Relaxed point defects in Pb3TiO5 (P21)

Each is one defect in a periodic cell, named by the atoms that it adds and removes. Nearby atoms may have rearranged, and its site needn't be the most stable one. Unless it was free, the lattice is the bulk crystal's, which may come from another functional.

One interstitial Na atom (NaO40Pb24Ti8, charge +1), relaxed in HSE06:
73
Lattice="-0.6707 0 11.2791 10.5827 0 5.5965 -0.3353 10.5599 5.6396" pbc="T T T"
Pb 2.733 0.063 2.541
O 1.441 3.741 4.352
O 2.86 6.391 5.339
Pb -0.223 10.467 5.718
O 1.949 1.118 5.77
Ti 2.24 2.876 5.775
Ti 7.628 2.965 5.835
O 7.29 1.208 5.87
O 3.994 3.308 6.028
O 3.296 8.979 6.82
O 1.359 3.562 7.224
O 6.768 3.809 7.213
O 0.329 10.01 7.866
Pb 7.813 0.205 8.143
Pb 2.425 0.069 8.164
Pb -0.414 2.674 8.309
Pb 5.051 2.778 8.288
Pb 10.32 2.914 8.382
Pb 4.881 8.031 8.417
Pb 2.136 5.31 8.591
O 9.367 4.852 9.05
O 4.136 4.626 9.092
Pb 7.191 5.373 9.356
O 3.127 8.811 9.588
O 8.606 8.658 9.65
O 1.184 3.688 10.005
O 6.636 3.39 10.079
O 0.48 8.539 10.726
O 5.938 8.492 10.75
Pb -0.498 5.152 10.873
Ti 2.225 8.124 11.006
O 2.491 6.328 11.057
Ti 7.678 8.116 11.104
Pb 10.155 5.16 11.208
Pb 4.455 5.155 11.306
Pb 4.904 10.45 11.31
O 7.95 6.316 11.361
Pb -0.506 10.502 11.351
O 1.499 1.09 11.524
Ti 1.813 2.843 11.532
O 7.144 0.893 11.585
Ti 7.393 2.663 11.564
O 9.154 3.159 11.733
O 3.554 3.205 11.891
O 2.938 8.979 12.45
O 8.352 9.076 12.49
O 0.835 3.659 12.834
O 6.482 3.401 12.944
O 0.01 9.985 13.52
O 5.433 10.03 13.479
Pb 4.673 2.749 14.145
Pb -0.825 8.036 14.125
Pb 4.603 8.087 14.085
Pb 9.991 8.127 14.094
Pb 7.235 5.332 14.158
Pb 1.712 5.39 14.311
O 9.308 4.623 14.438
O 3.778 4.733 14.565
O 2.816 8.886 15.224
O 8.348 9.114 15.26
O 6.252 3.782 15.651
O 7.748 6.529 16.346
O 5.604 8.584 16.293
O 0.142 8.549 16.372
Ti 1.904 8.16 16.628
Ti 7.389 8.257 16.552
Pb 4.34 5.255 16.709
Pb 4.589 10.47 17.005
O 8.704 3.486 17.375
Na 7.829 5.497 18.248
O 8.04 8.829 18.161
O 5.105 9.954 19.16
Pb 7.2 10.499 19.495

One interstitial Na atom (NaO40Pb24Ti8, atomic moments summing to 0.5 μB), relaxed in HSE06:
73
Lattice="-0.6707 0 11.2791 10.5827 0 5.5965 -0.3353 10.5599 5.6396" pbc="T T T"
Pb 2.703 0.027 2.578
O 1.48 3.757 4.404
O 2.892 6.429 5.315
Pb -0.228 10.491 5.708
O 7.223 1.036 5.839
Ti 2.216 2.896 5.828
O 1.847 1.152 5.854
Ti 7.607 2.796 5.905
O 3.983 3.269 6.094
O 3.249 8.962 6.849
O 6.692 3.622 7.269
O 1.362 3.683 7.257
O 0.281 10.005 7.873
Pb 7.791 0.142 8.128
Pb 2.304 5.586 8.108
Pb 2.357 0.13 8.188
Pb 10.388 2.736 8.417
Pb -0.394 2.755 8.377
Pb 4.927 2.78 8.397
Pb 4.909 8.057 8.411
O 4.108 4.734 9.04
O 9.412 4.711 8.968
Pb 7.26 5.338 8.97
O 3.108 8.725 9.602
O 8.559 8.8 9.602
O 1.175 3.511 10.072
O 6.555 3.565 10.075
Pb 0.179 5.496 10.513
O 5.887 8.504 10.713
O 0.461 8.507 10.793
Ti 7.637 8.13 11.016
Pb 10.072 5.16 11.121
O 7.939 6.349 11.094
Ti 2.217 8.14 11.074
Pb 4.499 5.149 11.253
O 2.48 6.365 11.314
Pb 4.844 10.457 11.306
Pb -0.587 10.458 11.368
O 7.036 1.017 11.531
Ti 7.337 2.783 11.53
O 1.545 0.988 11.597
Ti 1.84 2.762 11.58
O 9.11 3.192 11.684
O 3.601 3.174 11.862
O 8.329 9.004 12.467
O 2.908 9.069 12.481
O 6.463 3.505 12.944
O 0.916 3.553 12.931
O -0.035 9.987 13.543
O 5.401 10.023 13.479
Pb 7.499 0.06 13.833
Pb 9.926 8.111 14.015
Pb 4.699 2.754 14.116
Pb 4.545 8.104 14.119
Pb 7.261 5.339 14.343
Pb 1.726 5.354 14.303
O 9.342 4.691 14.431
O 3.797 4.701 14.623
O 2.779 8.953 15.242
O 8.262 8.984 15.236
O 6.324 3.717 15.703
O 5.536 8.633 16.322
O 0.104 8.535 16.369
O 7.55 6.498 16.551
Ti 1.879 8.184 16.626
Ti 7.305 8.241 16.608
Pb 4.405 5.188 16.752
Pb 4.536 10.537 17.001
O 8.654 3.034 17.578
Na 8.554 5.247 18.029
O 8.037 8.975 18.129
O 5.08 10.013 19.153
Pb 9.679 8.064 19.723

One interstitial Na atom (NaO40Pb24Ti8, charge -1), loosely relaxed in HSE06:
73
Lattice="-0.6707 0 11.2791 10.5827 0 5.5965 -0.3353 10.5599 5.6396" pbc="T T T"
Pb 2.72 0.01 2.588
O 1.457 3.856 4.465
Pb 4.936 5.243 5.526
Pb -0.23 10.522 5.736
O 1.763 1.182 5.788
Ti 2.18 2.924 5.847
O 7.24 1.023 5.913
Ti 7.599 2.791 5.973
O 3.96 3.22 6.081
O 3.264 8.924 6.863
O 6.623 3.617 7.297
O 1.359 3.669 7.311
O 0.284 10.009 7.892
Pb 2.402 5.646 8.019
Pb 2.304 0.261 8.148
Pb 7.806 0.093 8.174
Pb -0.412 2.784 8.412
Pb 4.943 8.057 8.421
Pb 10.362 2.714 8.541
Pb 4.897 2.812 8.484
Pb 7.305 5.333 8.872
O 9.454 4.749 8.955
O 4.099 4.744 9.158
O 3.162 8.719 9.629
O 8.575 8.832 9.608
O 6.589 3.583 10.065
O 1.1 3.378 10.153
Pb 0.42 5.567 10.323
O 5.903 8.527 10.739
O 0.499 8.541 10.779
Ti 7.653 8.143 11.018
Pb 10.077 5.198 11.134
O 7.945 6.371 11.066
Ti 2.254 8.186 11.111
Pb 4.537 5.156 11.325
Pb -0.605 10.459 11.337
Pb 4.869 10.483 11.324
Pb 4.89 0.013 11.39
O 7.068 1.044 11.536
Ti 7.353 2.818 11.532
O 2.583 6.455 11.501
O 1.616 0.883 11.598
Ti 1.84 2.676 11.628
O 9.125 3.224 11.65
O 3.586 3.18 11.908
O 8.363 9 12.475
O 2.891 9.184 12.495
O 6.467 3.528 12.946
O 0.926 3.34 13.041
O -0.053 10.021 13.512
O 5.417 10.02 13.493
Pb 7.518 0.085 13.839
Pb 9.95 8.086 14.025
Pb 4.719 2.761 14.158
Pb 1.73 5.331 14.197
Pb 4.473 8.157 14.163
O 9.335 4.729 14.397
Pb 7.247 5.334 14.439
O 3.794 4.684 14.651
O 8.22 8.856 15.249
O 2.819 9.222 15.27
O 6.399 3.64 15.709
O 2.296 6.615 16.236
O 0.11 8.604 16.33
O 5.513 8.636 16.366
Ti 1.899 8.314 16.558
O 7.465 6.436 16.715
Ti 7.269 8.185 16.663
O 8.628 2.987 17.719
Na 8.88 5.219 17.942
O 8.021 8.982 18.142
O 5.096 10.031 19.179
Pb 9.684 8.092 19.715
